Relaxed structures: Pm-3n Nb3Au(111) on P63/mmc Ru(0001)

1 cell of Nb3Au(111) on 7 of Ru(0001), with [10-1] along [5-4-10]; the film is strained by −2.9% and −2.9% in the plane and +4.2% along its normal. The learned potential PET-MAD placed the film on the substrate, for up to three pairs of terminations. DFT then relaxed up to 6 Å on each side of the interface, with the rest of the substrate held and the rest of the film rigid, and the same atoms of each slab alone.

The interface (8 Au, 24 Nb and 42 Ru atoms), relaxed in r2SCAN+rVV10:
74
Lattice="-1.3496 7.0126 0 -5.3983 -4.6751 0 0 0 38.4" pbc="T T F"
Ru -5.397 -3.118 7.312
Ru -4.048 -0.78 7.312
Ru -1.349 -0.78 7.312
Ru -5.397 1.557 7.312
Ru -2.698 1.557 7.312
Ru -4.048 3.895 7.312
Ru -1.349 3.895 7.312
Ru -5.398 -1.558 9.365
Ru -2.699 -1.558 9.365
Ru -4.049 0.779 9.365
Ru -1.349 0.78 9.365
Ru -5.398 3.117 9.365
Ru -2.699 3.117 9.365
Ru -1.349 5.455 9.365
Ru -5.399 -3.118 11.516
Ru -4.049 -0.78 11.516
Ru -1.35 -0.78 11.516
Ru -5.399 1.557 11.516
Ru -2.7 1.557 11.516
Ru -4.049 3.895 11.516
Ru -1.35 3.895 11.516
Ru -5.401 -1.561 13.645
Ru -2.707 -1.556 13.646
Ru -1.349 0.78 13.647
Ru -1.355 5.448 13.649
Ru -4.044 0.784 13.656
Ru -5.4 3.103 13.657
Ru -2.715 3.117 13.657
Ru -1.351 -0.78 15.738
Ru -5.402 -3.071 15.753
Ru -4.089 -0.805 15.752
Ru -5.404 1.54 15.788
Ru -2.688 1.559 15.788
Ru -4.059 3.905 15.785
Ru -1.311 3.87 15.751
Ru -2.721 -1.439 17.859
Ru -4.063 0.72 17.866
Ru -1.238 0.737 17.86
Ru -2.65 3.133 17.863
Ru -5.444 3.156 17.862
Ru -1.447 5.372 17.862
Ru -5.399 -1.556 18.699
Nb -5.446 1.367 19.851
Nb -2.502 1.631 19.859
Nb -4.214 4.044 19.855
Au -1.355 -0.774 20.381
Nb -5.091 -3.211 21.131
Nb -4.134 -0.458 21.105
Nb -1.6 3.681 21.12
Au -4.054 2.342 22.155
Nb -2.687 -1.879 22.767
Nb -1.652 0.93 22.77
Nb -6.48 0.968 22.767
Au -5.407 -1.55 23.52
Nb -3.716 0.582 24.345
Nb -2.701 3.525 24.347
Nb -5.754 2.926 24.352
Au -1.354 -0.772 25.118
Nb -3.743 -2.126 25.864
Nb -5.74 0.172 25.869
Nb -1.333 1.971 25.864
Au -4.054 2.343 26.671
Nb -5.424 -4.335 27.485
Nb -2.987 -0.176 27.482
Nb -2.411 4.532 27.487
Au -5.406 -1.555 28.102
Nb -5.368 1.078 28.979
Nb -2.306 1.844 28.98
Nb -4.499 4.114 28.979
Au -1.356 -0.768 29.832
Nb -5.203 -3.238 30.437
Nb -4.045 -0.522 30.433
Nb -1.582 3.791 30.433
Au -4.059 2.35 31.122

The strained slab of Pm-3n Nb3Au(111) alone (8 Au and 24 Nb atoms), relaxed in r2SCAN+rVV10:
32
Lattice="-1.3496 7.0126 0 -5.3983 -4.6751 0 0 0 25.6" pbc="T T F"
Nb -5.413 1.421 7.173
Nb -2.578 1.644 7.173
Nb -4.187 3.985 7.175
Au -1.363 -0.766 7.662
Nb -5.028 -3.29 8.498
Nb -4.095 -0.347 8.507
Nb -1.707 3.666 8.503
Au -4.06 2.349 9.475
Nb -2.675 -1.91 10.027
Nb -1.694 0.94 10.034
Nb -6.463 0.999 10.026
Au -5.411 -1.552 10.834
Nb -3.72 0.592 11.666
Nb -5.747 2.922 11.672
Nb -2.714 3.52 11.672
Au -1.359 -0.77 12.428
Nb -3.748 -2.123 13.174
Nb -5.745 0.175 13.179
Nb -1.337 1.974 13.175
Au -4.059 2.346 13.981
Nb -5.428 -4.333 14.796
Nb -2.991 -0.173 14.792
Nb -2.415 4.534 14.797
Au -5.41 -1.553 15.412
Nb -5.372 1.08 16.289
Nb -2.311 1.846 16.29
Nb -4.503 4.117 16.289
Au -1.36 -0.766 17.142
Nb -5.208 -3.235 17.747
Nb -4.05 -0.52 17.743
Nb -1.586 3.793 17.743
Au -4.063 2.353 18.432

The interface (8 Au, 24 Nb and 42 Ru atoms), relaxed in r2SCAN+rVV10:
74
Lattice="-1.3496 7.0126 0 -5.3983 -4.6751 0 0 0 38.4" pbc="T T F"
Ru -5.397 -3.118 7.446
Ru -4.048 -0.78 7.446
Ru -1.349 -0.78 7.446
Ru -5.397 1.557 7.446
Ru -2.698 1.557 7.446
Ru -4.048 3.895 7.446
Ru -1.349 3.895 7.446
Ru -5.398 -1.558 9.498
Ru -2.699 -1.558 9.498
Ru -4.049 0.779 9.498
Ru -1.349 0.78 9.498
Ru -5.398 3.117 9.498
Ru -2.699 3.117 9.498
Ru -1.349 5.455 9.498
Ru -5.399 -3.118 11.65
Ru -4.049 -0.78 11.65
Ru -1.35 -0.78 11.65
Ru -5.399 1.557 11.65
Ru -2.7 1.557 11.65
Ru -4.049 3.895 11.65
Ru -1.35 3.895 11.65
Ru -5.392 -1.563 13.789
Ru -2.704 -1.559 13.795
Ru -4.069 0.781 13.784
Ru -1.36 0.772 13.791
Ru -5.396 3.101 13.784
Ru -2.707 3.125 13.792
Ru -1.344 5.466 13.785
Ru -5.37 -3.146 15.87
Ru -1.337 -0.821 15.918
Ru -4.025 -0.748 15.918
Ru -2.739 1.544 15.87
Ru -4.093 3.903 15.918
Ru -1.338 3.933 15.867
Ru -5.4 1.557 15.99
Ru -5.422 -1.566 17.89
Ru -1.345 0.802 17.889
Ru -2.683 3.102 17.887
Ru -2.701 -1.56 18.094
Ru -5.465 3.099 18.149
Ru -4.034 0.842 18.155
Ru -1.308 5.405 18.15
Au -1.355 2.337 20.031
Nb -4.328 -0.856 20.153
Nb -1.286 -0.503 20.151
Nb -3.851 3.695 20.15
Au -5.404 1.559 20.858
Nb -4.972 -2.916 21.909
Nb -2.748 1.083 21.911
Nb -1.743 4.17 21.905
Au -2.705 -1.562 22.542
Nb -5.083 -0.152 23.346
Nb -0.299 -0.203 23.342
Nb -4.084 2.694 23.343
Au -1.356 2.341 24.103
Nb -4.01 -2.705 24.927
Nb -3.045 0.146 24.92
Nb -2.408 4.902 24.932
Au -5.403 1.56 25.711
Nb -5.427 -1.174 26.457
Nb -1.015 0.609 26.451
Nb -3.024 2.912 26.452
Au -2.706 -1.556 27.262
Nb -4.346 -3.738 28.084
Nb -3.777 0.957 28.088
Nb -1.346 5.131 28.087
Au -1.359 2.337 28.657
Nb -4.399 -1.062 29.625
Nb -1.434 -0.338 29.627
Nb -3.637 3.752 29.624
Au -5.402 1.564 30.458
Nb -5.244 -3.006 30.966
Nb -2.696 1.375 30.968
Nb -1.527 3.994 30.962

The strained slab of Pm-3n Nb3Au(111) alone (8 Au and 24 Nb atoms), relaxed in r2SCAN+rVV10:
32
Lattice="-1.3496 7.0126 0 -5.3983 -4.6751 0 0 0 25.6" pbc="T T F"
Au -1.347 2.329 7.15
Nb -4.226 -0.882 7.872
Nb -1.343 -0.596 7.87
Nb -3.887 3.779 7.867
Au -5.399 1.546 8.447
Nb -5.014 -2.9 9.29
Nb -2.694 1.1 9.282
Nb -1.741 4.106 9.28
Au -2.7 -1.57 10.166
Nb -5.064 -0.162 10.794
Nb -0.3 -0.224 10.788
Nb -4.086 2.694 10.786
Au -1.352 2.33 11.579
Nb -4.037 -2.727 12.42
Nb -3.036 0.169 12.412
Nb -2.38 4.872 12.421
Au -5.4 1.55 13.178
Nb -5.424 -1.184 13.924
Nb -1.012 0.599 13.918
Nb -3.021 2.901 13.919
Au -2.703 -1.567 14.729
Nb -4.343 -3.748 15.551
Nb -3.774 0.947 15.555
Nb -1.343 5.12 15.555
Au -1.356 2.326 16.124
Nb -4.396 -1.073 17.092
Nb -1.431 -0.348 17.094
Nb -3.634 3.741 17.092
Au -5.399 1.554 17.925
Nb -5.24 -3.016 18.433
Nb -2.693 1.365 18.436
Nb -1.524 3.983 18.429
